Relaxed point defects in Cd2B2O5 (P-1)

Each is one defect in a periodic cell, named by the atoms that it adds and removes. Nearby atoms may have rearranged, and its site needn't be the most stable one. Unless it was free, the lattice is the bulk crystal's, which may come from another functional.

Cd in place of one O atom (B20Cd21O49, charge -2), loosely relaxed in r2SCAN:
90
Lattice="-7.1064 6.3638 -0.0196 0.1381 2.68 -9.5978 -10.1448 -6.3771 0.0144" pbc="T T T"
O -9.335 6.995 -9.112
O -5.913 7.099 -9.08
O -12.56 0.566 -8.993
O -5.72 0.619 -9.03
Cd -8.985 2.306 -9.019
Cd -12.881 4.588 -8.772
Cd -2.693 4.607 -8.79
Cd -6.126 4.683 -8.817
Cd -9.413 4.789 -8.617
Cd -9.364 -1.471 -8.399
B -2.313 1.437 -7.99
B -5.679 1.406 -7.929
B -15.975 1.467 -7.928
O -3.05 2.553 -7.946
B -12.601 1.242 -7.802
O -6.186 2.667 -7.836
O -9.34 -3.639 -7.727
O -12.842 2.584 -7.694
O -4.504 5.037 -7.283
B -9.344 0.468 -7.185
O -10.262 1.424 -7.187
O -11.227 5.154 -7.201
O -7.584 5.319 -7.097
O -11.605 -1.601 -6.973
O -7.092 -1.417 -6.978
O -15.311 0.924 -6.796
O -1.615 1.077 -6.814
O -5.089 0.953 -6.718
O -12.584 0.55 -6.575
O -8.14 0.708 -6.491
B -14.784 -0.319 -6.377
B -4.474 -0.238 -6.295
B -8.02 6.313 -6.305
B -11.747 -0.507 -6.179
Cd -7.742 3.135 -6.219
B -7.594 -0.549 -6.086
Cd -4.275 3.148 -6.063
Cd -11.121 3.159 -6.098
Cd -14.473 2.955 -6.017
Cd -10.924 -3.348 -5.889
O -14.579 -0.51 -5.039
O -4.259 -0.355 -4.965
O -7.889 6.35 -4.963
O -11.211 -0.474 -4.929
O -7.706 -0.861 -4.778
O -9.164 -3.657 -4.724
O -6.068 3.22 -4.723
O -9.368 3.452 -4.739
O -2.622 3.092 -4.592
O -12.772 3.249 -4.641
Cd -6.152 6.039 -3.715
Cd -5.941 -0.452 -3.551
Cd -9.46 -0.38 -3.567
Cd -2.523 -0.334 -3.646
Cd -12.902 -0.393 -3.543
B -8.986 -3.541 -3.391
B -5.732 3.108 -3.418
B -9.213 3.163 -3.42
B -12.633 3.021 -3.318
B -2.349 3.011 -3.27
O -8.713 1.902 -3.059
O -12.038 1.808 -2.951
O -5.187 1.877 -2.996
O -15.452 1.696 -2.834
O -1.848 1.778 -2.807
O -9.36 -2.483 -2.652
O -9.5 4.106 -2.474
O -5.863 4.146 -2.54
O -5.9 -2.419 -2.361
O -12.631 -2.335 -2.382
O -7.543 0.145 -2.066
O -4.173 0.058 -1.963
B -7.923 1.439 -1.959
O -7.669 6.43 -1.975
O -10.972 0.045 -1.899
O -14.211 0.068 -1.757
B -11.422 1.318 -1.768
B -4.58 1.353 -1.836
B -1.092 1.29 -1.71
B -14.834 1.264 -1.636
Cd -7.71 4.495 -1.001
Cd -14.395 -1.954 -0.883
Cd -10.851 -2.049 -0.85
Cd -7.724 -2.04 -0.932
Cd -4.15 -1.931 -0.906
O -7.634 2.275 -0.939
O -11.34 2.112 -0.674
O -4.449 2.104 -0.714
O -11.123 -4.383 -0.547
O -7.744 -4.348 -0.491

Cd in place of one O atom (B20Cd21O49, charge -4), loosely relaxed in r2SCAN:
90
Lattice="-7.1064 6.3638 -0.0196 0.1381 2.68 -9.5978 -10.1448 -6.3771 0.0144" pbc="T T T"
O -9.175 0.49 -9.228
O -12.618 0.483 -9.082
O -5.853 0.382 -8.984
O -5.914 6.918 -8.995
O -10.296 2.495 -8.767
Cd -2.614 4.568 -8.835
O -9.563 7.025 -8.836
Cd -9.259 -1.717 -8.696
Cd -12.902 4.456 -8.616
Cd -9.577 4.584 -8.627
Cd -6.072 4.599 -8.623
B -9.434 1.549 -8.366
O -5.368 2.59 -8.188
B -5.425 1.261 -8.029
O -9.726 -3.818 -7.935
B -12.689 1.242 -7.946
B -16.145 1.392 -7.918
O -13.323 2.421 -7.883
B -2.262 1.439 -7.727
O -2.573 2.754 -7.616
O -11.08 -1.288 -7.411
O -7.838 5.209 -7.278
O -7.635 -1.725 -7.154
O -11.245 4.825 -7.023
O -4.441 5.159 -7.047
O -4.794 0.787 -6.855
O -12.219 0.719 -6.724
O -15.538 0.993 -6.73
O -1.661 0.933 -6.558
B -11.535 -0.464 -6.432
Cd -8.404 1.202 -6.4
B -4.37 -0.425 -6.252
B -8.08 6.118 -6.299
B -14.825 -0.141 -6.244
B -7.715 -0.861 -6.095
Cd -4.356 3.016 -6.083
Cd -10.978 -3.151 -6.007
Cd -14.423 2.799 -5.815
Cd -10.667 2.569 -5.739
Cd -7.384 3.478 -5.596
O -11.394 -0.87 -5.146
O -7.743 5.897 -5.004
O -7.497 -1.372 -4.851
O -4.211 -0.33 -4.915
O -14.498 0.046 -4.947
O -9.345 -3.55 -4.676
O -2.63 3.027 -4.675
O -12.561 3.114 -4.697
O -5.425 3.83 -4.326
O -9.307 3.712 -4.211
Cd -9.474 -0.046 -4.059
Cd -6.024 -0.267 -3.662
Cd -12.873 -0.454 -3.604
Cd -2.485 -0.474 -3.57
Cd -6.092 5.987 -3.549
B -9.09 -3.36 -3.369
B -2.396 2.945 -3.364
B -12.639 3.041 -3.357
B -5.59 3.238 -3.123
B -9.13 3.218 -2.969
O -1.833 1.728 -2.907
O -5.136 1.918 -2.92
O -8.53 -4.537 -2.768
O -12.402 1.772 -2.801
O -8.55 1.964 -2.765
O -9.293 -2.232 -2.647
O -12.769 -2.418 -2.454
O -5.817 -2.275 -2.511
O -11.049 0.072 -2.101
O -6.147 3.976 -2.138
O -14.517 0.004 -1.901
O -7.397 0.127 -1.878
O -4.133 0.054 -1.926
O -9.507 4.018 -1.94
O -7.77 6.354 -1.942
B -11.555 1.29 -1.773
B -4.555 1.327 -1.766
B -1.108 1.268 -1.783
B -14.905 1.302 -1.711
B -7.945 1.346 -1.65
Cd -7.6 -1.967 -1.038
Cd -11.007 -1.884 -1.035
Cd -14.473 -1.933 -0.826
Cd -4.263 -1.925 -0.825
O -11.089 -4.33 -0.682
O -11.375 2.04 -0.659
O -7.596 -4.335 -0.576
O -4.444 2.071 -0.634
Cd -7.829 4.495 -0.632
O -7.921 1.998 -0.457

Cd in place of one O atom (B20Cd21O49, charge +3, atomic moments summing to 0.6 μB), loosely relaxed in r2SCAN:
90
Lattice="-7.1064 6.3638 -0.0196 0.1381 2.68 -9.5978 -10.1448 -6.3771 0.0144" pbc="T T T"
Cd -9.393 -2.272 -9.001
O -5.906 7.011 -8.988
O -9.347 7.073 -9.022
O -12.631 0.681 -8.927
O -5.792 0.652 -8.927
Cd -12.958 4.594 -8.775
Cd -6.047 4.587 -8.788
Cd -9.514 4.756 -8.778
Cd -2.638 4.688 -8.655
O -8.975 0.558 -8.606
B -2.268 1.505 -7.89
B -15.962 1.301 -7.798
B -12.497 1.419 -7.787
B -5.805 1.408 -7.798
O -2.941 2.665 -7.791
B -9.163 1.59 -7.626
O -6.396 2.621 -7.643
O -12.993 2.68 -7.591
O -9.568 2.818 -7.644
O -9.337 -3.804 -7.536
B -8.433 -0.197 -7.46
O -7.824 -1.34 -7.385
O -7.815 5.35 -7.374
O -11.318 5.133 -7.265
O -11.011 -1.323 -7.225
O -4.467 4.96 -7.228
O -11.762 0.922 -6.682
O -1.573 1.121 -6.709
O -15.305 0.809 -6.648
O -5.225 0.882 -6.591
O -8.706 0.809 -6.498
B -8.091 6.272 -6.397
B -11.264 -0.345 -6.299
B -4.507 -0.314 -6.292
B -4.674 5.926 -6.292
Cd -14.601 3.036 -6
Cd -4.255 3.091 -5.969
Cd -7.705 3.67 -6.015
Cd -10.89 -3.165 -5.892
Cd -11.205 3.224 -5.942
O -7.859 5.963 -5.082
O -14.616 -0.701 -4.961
O -11.086 -0.571 -4.966
O -4.22 -0.531 -4.979
Cd -7.124 1.001 -4.92
O -9.377 3.166 -4.697
O -6.111 2.985 -4.625
O -2.532 3.13 -4.634
O -9.099 -2.911 -4.514
O -12.919 3.191 -4.531
Cd -12.861 -0.489 -3.634
Cd -2.478 -0.41 -3.614
Cd -6.161 6.008 -3.599
Cd -9.443 -0.589 -3.533
Cd -5.786 -0.727 -3.411
B -9.174 3.025 -3.36
B -5.778 2.986 -3.275
B -2.358 2.977 -3.301
B -8.938 -3.315 -3.214
B -12.659 2.878 -3.231
O -15.449 1.81 -2.978
O -8.568 1.788 -2.991
O -12.073 1.649 -2.912
O -1.852 1.724 -2.872
O -5.196 1.786 -2.873
O -6.012 4.032 -2.46
O -12.731 -2.396 -2.397
O -9.451 3.991 -2.449
O -5.793 -2.567 -2.223
O -9.296 -2.468 -2.205
O -7.632 -0.07 -1.97
O -14.417 -0.007 -1.952
O -4.128 -0.024 -1.899
O -7.653 6.434 -1.873
O -10.89 -0.045 -1.832
B -8.004 1.236 -1.799
B -14.859 1.26 -1.801
B -11.409 1.204 -1.732
B -4.538 1.27 -1.734
B -1.139 1.288 -1.743
Cd -14.461 -1.98 -0.885
Cd -7.752 4.377 -0.914
Cd -11.092 -2.017 -0.846
Cd -7.568 -2.002 -0.833
Cd -4.103 -1.963 -0.786
O -7.876 1.988 -0.681
O -7.719 -4.38 -0.622
O -11.201 -4.307 -0.608
O -11.336 2.008 -0.633
O -4.404 2.035 -0.622

Cd in place of one O atom (B20Cd21O49, charge -1, atomic moments summing to 0.6 μB), loosely relaxed in r2SCAN:
90
Lattice="-7.1064 6.3638 -0.0196 0.1381 2.68 -9.5978 -10.1448 -6.3771 0.0144" pbc="T T T"
Cd -8.978 2.362 -9.155
O -9.35 7.038 -9.105
O -12.6 0.587 -9.003
O -5.706 0.614 -9.012
O -5.948 7.092 -9.046
Cd -6.108 4.67 -8.79
Cd -12.912 4.574 -8.738
Cd -2.675 4.62 -8.745
Cd -9.453 4.863 -8.677
Cd -9.336 -1.462 -8.498
B -2.263 1.439 -7.953
B -5.661 1.382 -7.894
B -16.003 1.471 -7.905
B -12.63 1.255 -7.801
O -6.153 2.648 -7.777
O -2.937 2.591 -7.836
O -9.33 -3.615 -7.723
O -12.912 2.586 -7.68
B -9.365 0.566 -7.386
O -10.326 1.476 -7.337
O -4.5 5.054 -7.266
O -11.227 5.087 -7.208
O -7.698 5.168 -7.121
O -11.438 -1.505 -7.018
O -7.238 -1.414 -7.009
O -1.533 1.015 -6.818
O -15.385 0.921 -6.746
O -5.064 0.898 -6.703
O -12.589 0.554 -6.578
O -8.228 0.737 -6.577
B -14.808 -0.312 -6.349
B -4.443 -0.297 -6.293
B -8.024 6.204 -6.312
B -11.689 -0.454 -6.189
B -7.64 -0.484 -6.123
Cd -11.159 3.1 -6.068
Cd -7.693 3.061 -6.139
Cd -4.28 3.15 -6.054
Cd -10.925 -3.35 -5.955
Cd -14.534 2.963 -6.006
O -14.597 -0.507 -5.017
O -4.205 -0.431 -4.971
O -7.857 6.218 -4.977
O -11.185 -0.406 -4.927
O -7.643 -0.682 -4.793
O -9.203 -3.383 -4.655
O -6.04 3.186 -4.689
O -9.382 3.306 -4.747
O -2.589 3.131 -4.646
O -12.819 3.173 -4.644
Cd -6.144 6.022 -3.662
Cd -12.91 -0.38 -3.571
Cd -9.446 -0.381 -3.577
Cd -5.881 -0.418 -3.554
Cd -2.486 -0.36 -3.628
B -9.209 3.083 -3.416
B -5.721 3.079 -3.38
B -9.011 -3.428 -3.324
B -12.625 2.989 -3.324
B -2.352 3.03 -3.32
O -8.69 1.836 -3.018
O -5.142 1.862 -2.967
O -15.526 1.751 -2.851
O -12.056 1.768 -2.923
O -1.81 1.811 -2.868
O -9.315 -2.399 -2.489
O -9.492 4.05 -2.496
O -5.902 4.106 -2.502
O -5.825 -2.404 -2.392
O -12.696 -2.329 -2.422
O -7.48 0.114 -2.005
O -7.725 6.423 -1.982
O -4.107 0.057 -1.939
B -7.897 1.403 -1.912
O -10.959 0.029 -1.843
O -14.324 0.057 -1.829
B -4.534 1.345 -1.803
B -14.869 1.287 -1.682
B -11.434 1.3 -1.736
B -1.11 1.306 -1.746
Cd -7.553 -2.036 -0.969
Cd -7.724 4.485 -0.995
Cd -11.001 -2.064 -0.884
Cd -14.443 -1.951 -0.875
Cd -4.12 -1.931 -0.909
O -7.63 2.255 -0.899
O -11.37 2.109 -0.651
O -4.429 2.093 -0.677
O -11.141 -4.359 -0.586
O -7.697 -4.316 -0.543

B in place of one O atom (B21Cd20O49, charge +1), loosely relaxed in r2SCAN:
90
Lattice="-7.1064 6.3638 -0.0196 0.1381 2.68 -9.5978 -10.1448 -6.3771 0.0144" pbc="T T T"
O -12.676 0.564 -8.99
O -9.247 0.612 -8.991
O -5.736 0.628 -8.965
O -9.471 7.014 -8.969
O -5.973 7.039 -9.007
Cd -9.311 -1.812 -8.851
Cd -2.642 4.615 -8.753
Cd -12.904 4.671 -8.798
Cd -6.064 4.637 -8.683
Cd -9.528 4.665 -8.629
B -16.038 1.366 -7.852
B -12.455 1.35 -7.909
B -9.096 1.305 -7.827
B -5.644 1.384 -7.833
B -2.243 1.4 -7.83
O -12.838 2.651 -7.82
O -6.144 2.635 -7.673
O -2.674 2.683 -7.671
O -9.384 -3.724 -7.626
O -9.433 2.609 -7.615
O -7.546 -1.469 -7.371
O -11.028 -1.331 -7.217
O -4.381 5.019 -7.205
O -11.264 5.028 -7.131
O -7.814 5.061 -7.136
O -8.535 0.638 -6.702
O -15.365 0.853 -6.704
O -11.814 0.885 -6.731
O -4.966 0.897 -6.693
O -1.581 0.902 -6.674
B -8.182 -0.693 -6.467
B -11.255 -0.341 -6.306
B -8.125 6.047 -6.254
B -4.644 5.998 -6.306
B -4.506 -0.349 -6.228
Cd -14.402 2.861 -6.238
Cd -10.98 -3.254 -6.079
Cd -11.109 3.084 -5.978
Cd -7.711 3.074 -6.014
Cd -4.264 3.088 -5.983
O -14.569 -0.512 -4.967
O -11.015 -0.495 -4.971
B -8.41 -1.335 -4.928
O -4.459 -0.521 -4.881
O -7.956 5.91 -4.916
O -12.921 3.175 -4.679
O -2.466 3.212 -4.665
O -8.792 -2.656 -4.639
O -9.42 3.018 -4.588
O -6.008 3.1 -4.621
Cd -6.351 -0.371 -3.658
Cd -12.825 -0.421 -3.641
Cd -2.64 -0.334 -3.621
Cd -6.18 5.841 -3.624
Cd -9.418 -0.089 -3.374
B -12.42 -3.343 -3.315
B -8.815 -3.126 -3.258
B -5.805 2.936 -3.287
B -12.718 3.068 -3.34
B -9.168 3.059 -3.26
O -8.307 -4.386 -3.07
O -5.278 1.693 -2.873
O -12.18 1.835 -2.89
O -1.7 1.812 -2.94
O -8.541 1.894 -2.738
O -12.725 -2.361 -2.418
O -5.872 -2.285 -2.442
O -6.05 3.938 -2.395
O -9.46 4.104 -2.447
O -9.302 -2.299 -2.344
O -14.542 0.047 -2.064
O -11.078 0.069 -1.88
B -14.893 1.348 -1.899
O -7.592 6.468 -1.909
O -3.923 0.104 -1.807
B -1.058 1.324 -1.779
B -4.556 1.293 -1.716
B -11.505 1.359 -1.747
O -7.438 0.168 -1.588
B -7.931 1.421 -1.541
Cd -11.072 -1.962 -0.876
Cd -14.51 -1.94 -0.922
Cd -4.152 -1.896 -0.917
Cd -7.833 4.509 -0.875
Cd -7.582 -1.903 -0.806
O -7.679 -4.303 -0.725
O -11.174 -4.295 -0.629
O -11.303 2.128 -0.648
O -4.497 2.107 -0.621
O -7.918 2.233 -0.462

B in place of one O atom (B21Cd20O49, charge +3), loosely relaxed in r2SCAN:
90
Lattice="-7.1064 6.3638 -0.0196 0.1381 2.68 -9.5978 -10.1448 -6.3771 0.0144" pbc="T T T"
O -5.695 0.584 -8.958
O -9.269 0.666 -9.042
O -9.395 6.956 -8.993
O -6.041 7.044 -8.961
O -12.773 0.65 -8.927
Cd -9.495 4.479 -8.761
Cd -12.958 4.643 -8.804
Cd -6.003 4.646 -8.755
Cd -9.31 -1.729 -8.728
Cd -2.606 4.652 -8.668
B -8.92 1.235 -7.854
B -5.512 1.38 -7.862
B -2.142 1.367 -7.856
B -12.673 1.474 -7.862
B -16.006 1.412 -7.829
O -5.963 2.646 -7.715
O -13.157 2.734 -7.715
O -2.527 2.66 -7.675
O -9.31 -3.648 -7.615
O -9.278 2.497 -7.448
O -7.812 5.05 -7.362
O -11.236 5.016 -7.312
O -4.364 5.063 -7.194
O -11.066 -1.203 -7
O -7.615 -1.075 -7.004
B -8.059 0.151 -6.752
O -15.338 0.908 -6.689
O -4.794 0.903 -6.731
O -11.924 1.056 -6.716
O -8.62 7.213 -6.699
B -4.357 -0.364 -6.359
B -11.138 -0.027 -6.401
B -8.096 5.957 -6.383
B -14.773 -0.321 -6.284
Cd -7.48 3.247 -6.099
Cd -10.908 -3.32 -6.005
Cd -4.14 3.127 -6
Cd -14.688 3.159 -6.021
Cd -11.337 3.24 -6.023
O -8.028 0.747 -5.402
O -10.326 0.314 -5.246
B -9.291 1.233 -5.142
O -7.923 5.61 -5.072
O -4.205 -0.656 -5.031
O -14.568 -0.475 -4.951
O -9.538 2.546 -4.703
O -5.896 3.131 -4.638
O -13.013 3.3 -4.59
O -2.394 3.403 -4.585
O -9.222 -2.924 -4.485
Cd -5.834 -0.491 -3.557
Cd -2.478 -0.371 -3.616
Cd -6.208 5.836 -3.619
Cd -12.992 -0.544 -3.513
Cd -9.445 -0.751 -3.384
B -12.432 -3.332 -3.254
B -9.317 2.76 -3.294
B -5.772 2.941 -3.301
B -12.74 3.006 -3.287
B -9.046 -3.4 -3.2
O -15.61 1.717 -2.957
O -12.215 1.74 -2.972
O -5.225 1.707 -2.887
O -1.712 1.808 -2.939
O -8.877 1.552 -2.791
O -9.51 3.896 -2.657
O -6.12 3.9 -2.397
O -12.822 -2.454 -2.294
O -5.801 -2.402 -2.312
O -9.343 -2.558 -2.169
O -11.191 -0.113 -2.066
O -7.534 -0.133 -2.032
O -7.835 6.325 -1.97
O -14.585 -0.071 -1.91
O -4.032 -0.03 -1.929
B -14.982 1.213 -1.773
B -11.533 1.202 -1.848
B -1.136 1.247 -1.751
B -8.018 1.115 -1.745
B -4.522 1.232 -1.744
Cd -4.084 -2.01 -0.878
Cd -7.839 4.336 -0.925
Cd -14.592 -2.022 -0.844
Cd -11.174 -2.022 -0.799
Cd -7.543 -2.024 -0.808
O -11.294 1.916 -0.716
O -7.855 1.88 -0.653
O -11.177 -4.406 -0.586
O -7.716 -4.376 -0.635
O -4.408 1.991 -0.626

B in place of one O atom (B21Cd20O49, charge +5), loosely relaxed in r2SCAN:
90
Lattice="-7.1064 6.3638 -0.0196 0.1381 2.68 -9.5978 -10.1448 -6.3771 0.0144" pbc="T T T"
O -5.721 0.509 -8.986
O -6.07 7.022 -8.983
O -9.365 7.066 -9.024
O -12.733 0.639 -8.89
Cd -9.41 -1.944 -8.783
O -9.191 0.622 -8.848
Cd -12.914 4.548 -8.848
Cd -6.058 4.593 -8.812
Cd -9.509 4.764 -8.822
Cd -2.668 4.654 -8.623
B -9.315 1.71 -8.219
B -5.687 1.37 -7.923
B -2.145 1.431 -7.852
O -6.35 2.542 -7.874
B -16.024 1.34 -7.832
B -12.611 1.448 -7.813
O -13.11 2.699 -7.629
O -2.56 2.702 -7.638
O -9.517 2.756 -7.552
O -9.282 -3.711 -7.549
O -7.834 5.116 -7.391
O -11.262 5.142 -7.336
O -4.493 4.916 -7.154
O -10.993 -1.246 -7.064
O -7.409 -1.19 -6.807
O -15.371 0.798 -6.702
O -1.545 0.892 -6.671
O -11.807 1.029 -6.702
O -4.984 0.982 -6.741
B -11.031 -0.072 -6.461
B -4.435 -0.259 -6.383
B -8.107 6.011 -6.397
B -7.633 -0.097 -6.286
B -4.683 5.944 -6.283
Cd -7.328 3.452 -6.057
Cd -10.866 -3.321 -5.962
Cd -11.396 3.381 -6.018
Cd -14.675 2.823 -5.872
Cd -4.064 3.055 -5.932
O -7.93 1.025 -5.675
O -10.096 0.235 -5.375
B -9.259 1.305 -5.254
O -4.258 -0.545 -5.052
O -7.901 5.641 -5.093
O -14.574 -0.503 -4.94
O -9.539 2.576 -4.818
O -12.464 -2.893 -4.554
O -5.819 3.091 -4.618
O -13.002 3.276 -4.561
O -9.181 -2.895 -4.402
Cd -2.48 -0.37 -3.651
Cd -6.191 5.865 -3.595
Cd -13.014 -0.563 -3.491
Cd -9.511 -0.775 -3.356
Cd -5.754 -0.529 -3.449
B -9.309 2.762 -3.385
B -12.434 -3.322 -3.252
B -5.74 2.936 -3.273
B -12.702 2.954 -3.272
B -9.026 -3.386 -3.118
O -12.163 1.686 -2.99
O -1.723 1.809 -2.961
O -8.814 1.546 -2.946
O -15.555 1.743 -2.901
O -5.235 1.697 -2.834
O -9.527 3.876 -2.729
O -6.099 3.921 -2.404
O -12.889 -2.487 -2.285
O -5.763 -2.465 -2.288
O -9.359 -2.567 -2.072
O -7.572 -0.161 -2.08
O -11.172 -0.154 -2.001
O -7.826 6.331 -1.999
O -3.99 -0.017 -1.907
O -14.539 -0.052 -1.841
B -8.03 1.11 -1.829
B -11.509 1.172 -1.839
B -1.167 1.236 -1.778
B -14.97 1.215 -1.707
B -4.505 1.238 -1.71
Cd -7.834 4.336 -0.991
Cd -4.083 -1.986 -0.869
Cd -11.231 -2.123 -0.829
Cd -7.504 -2.05 -0.838
Cd -14.601 -2.026 -0.812
O -11.296 1.915 -0.724
O -7.903 1.883 -0.739
O -11.235 -4.431 -0.595
O -4.416 1.989 -0.586
O -7.774 -4.388 -0.54

B in place of one O atom (B21Cd20O49, charge -3), relaxed in r2SCAN:
90
Lattice="-7.1064 6.3638 -0.0196 0.1381 2.68 -9.5978 -10.1448 -6.3771 0.0144" pbc="T T T"
O -9.338 7.053 -9.076
O -12.675 0.647 -9.016
O -9.252 0.738 -8.995
O -5.661 0.727 -9.019
O -5.908 7.029 -9.049
Cd -9.422 4.721 -8.753
Cd -9.312 -1.72 -8.729
Cd -2.634 4.62 -8.729
Cd -12.874 4.676 -8.706
Cd -6.017 4.665 -8.723
B -16.055 1.449 -7.916
B -12.548 1.443 -7.919
B -5.637 1.438 -7.86
B -2.31 1.416 -7.891
B -9.105 1.48 -7.865
O -9.563 -3.73 -7.799
O -2.94 2.612 -7.844
O -13.058 2.683 -7.73
O -6.14 2.692 -7.699
O -9.525 2.775 -7.709
O -7.535 -0.999 -7.594
O -11.119 -1.291 -7.276
O -7.774 5.17 -7.253
O -11.213 5.103 -7.198
O -4.366 5.13 -7.204
O -15.364 0.987 -6.755
O -11.8 0.978 -6.824
O -5.047 0.911 -6.688
O -1.833 0.87 -6.695
O -8.485 0.968 -6.718
B -8.067 -0.394 -6.504
B -11.45 -0.308 -6.386
B -14.843 -0.251 -6.318
B -4.502 -0.315 -6.27
B -8.267 6.073 -6.344
Cd -11.087 3.137 -6.04
Cd -4.156 3.121 -6.01
Cd -7.689 3.161 -6.038
Cd -14.535 3.157 -5.877
Cd -10.295 -2.688 -5.524
B -8.272 -1.245 -5.121
O -11.452 -0.539 -5.064
O -14.718 -0.413 -4.981
O -8.151 5.779 -5.023
O -4.424 -0.556 -4.942
O -2.459 3.122 -4.671
O -5.944 3.274 -4.713
O -12.685 2.781 -4.627
O -9.389 3.074 -4.633
O -9.95 -4.213 -3.925
Cd -6.435 -0.775 -3.857
Cd -6.391 6.219 -3.78
Cd -12.995 -0.364 -3.613
Cd -2.716 -0.414 -3.597
Cd -9.476 -0.443 -3.499
B -5.72 3.152 -3.381
B -12.485 2.808 -3.296
B -9.114 2.983 -3.313
B -2.367 2.994 -3.343
B -9.093 -3.788 -2.984
O -8.424 1.827 -2.897
O -5.185 1.936 -2.942
O -15.148 1.617 -2.813
O -11.854 1.629 -2.82
O -2.187 1.719 -2.746
O -12.632 -2.309 -2.471
O -5.959 4.211 -2.53
O -5.708 -2.536 -2.437
O -9.444 3.979 -2.435
O -9.197 -2.681 -2.213
O -7.846 6.423 -1.982
O -4.235 0.034 -1.942
B -4.613 1.325 -1.815
B -1.282 1.287 -1.755
O -7.341 0.076 -1.719
B -7.839 1.324 -1.71
O -13.902 0.047 -1.615
O -10.586 0.063 -1.649
B -14.579 1.218 -1.609
B -11.241 1.247 -1.628
Cd -14.455 -1.992 -0.943
Cd -11.024 -1.997 -0.911
Cd -7.549 -1.991 -0.867
Cd -4.11 -1.913 -0.92
Cd -7.732 4.465 -0.946
O -4.457 2.067 -0.659
O -11.192 -4.336 -0.628
O -11.274 2.085 -0.555
O -7.802 2.158 -0.62
O -7.617 -4.356 -0.506

B in place of one O atom (B21Cd20O49, charge +2, atomic moments summing to 0.7 μB), relaxed in r2SCAN:
90
Lattice="-7.1064 6.3638 -0.0196 0.1381 2.68 -9.5978 -10.1448 -6.3771 0.0144" pbc="T T T"
O -12.653 0.625 -8.952
O -9.44 6.944 -9.039
O -5.937 7.032 -9.008
O -9.232 0.589 -8.938
O -5.742 0.586 -8.925
Cd -9.288 -1.814 -8.809
Cd -2.647 4.586 -8.821
Cd -12.966 4.627 -8.703
Cd -9.509 4.611 -8.691
Cd -6.027 4.654 -8.647
B -2.292 1.335 -7.9
B -15.985 1.378 -7.864
B -12.486 1.33 -7.806
B -9.144 1.312 -7.78
B -5.67 1.362 -7.805
O -2.757 2.605 -7.761
O -6.179 2.615 -7.684
O -9.37 -3.727 -7.637
O -12.843 2.626 -7.612
O -9.503 2.612 -7.617
O -11.113 -1.45 -7.355
O -7.832 5.028 -7.174
O -4.348 5.027 -7.181
O -11.265 5.06 -7.202
O -7.546 -1.431 -7.04
O -1.662 0.841 -6.725
O -15.287 0.888 -6.726
O -11.878 0.736 -6.634
O -8.648 0.675 -6.615
O -5.005 0.894 -6.647
B -11.277 -0.487 -6.439
B -8.397 -0.672 -6.32
B -14.702 -0.334 -6.291
B -4.449 -0.338 -6.268
B -8.112 6.028 -6.303
Cd -11.068 -3.458 -6.135
Cd -14.527 2.908 -6.029
Cd -7.708 3.069 -6.019
Cd -4.271 3.077 -6.005
Cd -11.133 3.161 -5.961
B -9.444 -1.368 -5.12
O -10.8 -0.809 -5.134
O -14.435 -0.395 -4.97
O -7.841 5.984 -4.979
O -4.252 -0.543 -4.934
O -2.5 3.271 -4.669
O -9.279 -2.756 -4.626
O -9.417 3.065 -4.605
O -12.938 3.264 -4.609
O -5.99 3.26 -4.633
Cd -6.104 5.902 -3.657
Cd -12.758 -0.415 -3.618
Cd -2.473 -0.347 -3.598
Cd -5.85 -0.399 -3.477
B -12.441 -3.3 -3.325
B -8.982 -3.108 -3.256
Cd -9.143 -0.071 -3.288
B -12.717 3.052 -3.289
B -9.127 3.087 -3.288
B -5.756 3.056 -3.312
O -8.438 -4.356 -3.025
O -12.169 1.809 -2.911
O -5.166 1.829 -2.939
O -1.749 1.845 -2.949
O -8.37 1.964 -2.829
O -12.691 -2.311 -2.411
O -6.012 4.018 -2.383
O -9.463 4.074 -2.426
O -5.85 -2.338 -2.344
O -9.201 -2.182 -2.316
O -14.552 0.106 -2.058
O -10.982 0.068 -1.971
O -7.697 6.45 -1.974
O -4.057 0.076 -1.891
B -14.936 1.392 -1.871
O -7.335 0.165 -1.77
B -11.481 1.327 -1.764
B -4.53 1.347 -1.763
B -1.07 1.345 -1.806
B -7.797 1.451 -1.633
Cd -14.475 -1.89 -0.91
Cd -11.04 -1.931 -0.852
Cd -4.135 -1.935 -0.872
Cd -7.785 4.497 -0.888
Cd -7.557 -1.888 -0.752
O -11.11 -4.269 -0.671
O -7.696 -4.279 -0.679
O -4.456 2.121 -0.65
O -11.351 2.045 -0.627
O -7.829 2.166 -0.503
